Relaxed structures from a DFT study of one Al atom on free-standing monolayer 1H-MoS2 with one Mo vacancy

They can include metastable forms and reference structures, such as a clean host or a free molecule. Learned potentials proposed many of the starting structures, and made any amorphous part.

A slab (AlMo26S54, net moment 1 μB), relaxed in r2SCAN+rVV10:
81
Lattice="14.2758 8.2421 0 -14.2758 8.2421 0 0 0 17" pbc="T T F"
S -7.917 4.571 6.943
S -4.755 4.579 6.941
S -1.591 4.615 6.934
S 1.589 4.615 6.934
S 4.753 4.579 6.942
S 7.916 4.571 6.943
S -9.484 7.311 6.932
S -6.337 7.322 6.941
S -3.174 7.335 6.941
S -0.001 7.342 6.944
S 3.172 7.336 6.941
S 6.335 7.322 6.94
S 9.483 7.312 6.932
S -7.935 10.07 6.941
S -4.768 10.068 6.941
S -1.59 10.077 6.941
S 1.587 10.077 6.941
S 4.766 10.068 6.941
S 7.933 10.07 6.941
S -3.203 12.799 6.932
S 3.202 12.799 6.932
S -3.166 1.828 6.954
S 3.164 1.828 6.954
S -0.001 1.861 6.971
S -12.664 7.31 6.967
S 12.663 7.312 6.969
S -0.002 12.829 6.953
Al -0.001 0 8.502
Mo -4.761 2.748 8.5
Mo 4.758 2.748 8.5
Mo -1.602 2.818 8.502
Mo 1.6 2.818 8.502
Mo -9.502 5.485 8.499
Mo -6.336 5.492 8.499
Mo -3.175 5.509 8.5
Mo -0.001 5.513 8.501
Mo 3.172 5.51 8.5
Mo 6.334 5.492 8.5
Mo 9.5 5.485 8.499
Mo -11.036 8.219 8.499
Mo -7.919 8.236 8.5
Mo -4.76 8.242 8.5
Mo 4.758 8.242 8.499
Mo 7.917 8.236 8.499
Mo 11.033 8.22 8.501
Mo -1.59 8.251 8.5
Mo 1.588 8.252 8.5
Mo -6.353 10.983 8.499
Mo -3.186 10.981 8.5
Mo -0.001 10.988 8.499
Mo 3.184 10.981 8.499
Mo 6.351 10.982 8.499
Mo -1.642 13.688 8.5
Mo 1.64 13.688 8.499
S -3.167 1.828 10.048
S 3.166 1.827 10.048
S -0.001 1.862 10.035
S 12.661 7.311 10.033
S -0.001 12.828 10.046
S 1.611 15.553 10.031
S -7.918 4.57 10.056
S -4.756 4.579 10.058
S -1.591 4.616 10.069
S 1.589 4.617 10.068
S 4.753 4.579 10.058
S 7.916 4.571 10.056
S -9.484 7.311 10.067
S -6.337 7.322 10.058
S -3.174 7.336 10.059
S -0.001 7.343 10.056
S 3.172 7.337 10.059
S 6.335 7.322 10.058
S 9.481 7.311 10.067
S -7.934 10.07 10.058
S -4.768 10.068 10.058
S -1.59 10.077 10.058
S 1.587 10.078 10.058
S 4.766 10.068 10.058
S 7.932 10.07 10.058
S -3.204 12.799 10.067
S 3.202 12.799 10.067

A slab (Mo26S54), relaxed in r2SCAN+rVV10:
80
Lattice="14.2758 8.2421 0 -14.2758 8.2421 0 0 0 17" pbc="T T F"
S -0.019 1.926 6.931
S -4.763 4.573 6.941
S -1.607 4.622 6.95
S 4.725 4.573 6.942
S 7.89 4.573 6.939
S -9.503 7.316 6.95
S -6.352 7.321 6.942
S -3.187 7.348 6.942
S 3.149 7.348 6.942
S 6.314 7.321 6.942
S 9.465 7.317 6.95
S 12.594 7.288 6.93
S -0.019 7.359 6.938
S -7.968 10.074 6.942
S -4.793 10.076 6.942
S -1.602 10.099 6.942
S 1.564 10.099 6.942
S 4.755 10.076 6.942
S 7.929 10.074 6.942
S -3.222 12.807 6.949
S 3.184 12.807 6.95
S 6.348 12.815 6.938
S 1.644 15.531 6.93
S 3.112 1.814 6.955
S 1.57 4.622 6.95
S 11.126 10.056 6.955
S -0.019 12.876 6.955
Mo 4.715 2.74 8.5
Mo -1.557 2.777 8.5
Mo 1.519 2.777 8.5
Mo -6.35 5.488 8.499
Mo -3.197 5.52 8.499
Mo -0.019 5.538 8.5
Mo 3.159 5.52 8.5
Mo 6.312 5.488 8.5
Mo 9.467 5.483 8.5
Mo -11.126 8.195 8.5
Mo -7.931 8.244 8.5
Mo -4.778 8.249 8.5
Mo 4.74 8.249 8.5
Mo 7.893 8.244 8.5
Mo 11.088 8.195 8.5
Mo -1.601 8.267 8.5
Mo 1.563 8.268 8.5
Mo -6.382 10.99 8.5
Mo -3.205 10.982 8.5
Mo -0.019 11.024 8.5
Mo 3.167 10.982 8.5
Mo 6.344 10.991 8.5
Mo 9.523 10.982 8.499
Mo 4.771 13.725 8.5
Mo -1.65 13.773 8.5
Mo 1.612 13.773 8.5
S 3.112 1.814 10.045
S -1.607 4.622 10.05
S 11.126 10.056 10.045
S -0.019 12.876 10.045
S -0.019 1.926 10.07
S -4.763 4.573 10.058
S 1.57 4.622 10.05
S 4.725 4.574 10.058
S 7.89 4.572 10.061
S -9.503 7.316 10.05
S -6.352 7.321 10.058
S -3.187 7.348 10.057
S 3.149 7.348 10.058
S 6.314 7.322 10.058
S 9.465 7.317 10.05
S 12.594 7.288 10.07
S -0.019 7.359 10.061
S -7.967 10.073 10.058
S -4.793 10.075 10.058
S -1.602 10.099 10.058
S 1.564 10.099 10.058
S 4.755 10.076 10.058
S 7.929 10.074 10.058
S -3.222 12.807 10.05
S 3.184 12.807 10.05
S 6.348 12.815 10.061
S 1.643 15.53 10.07
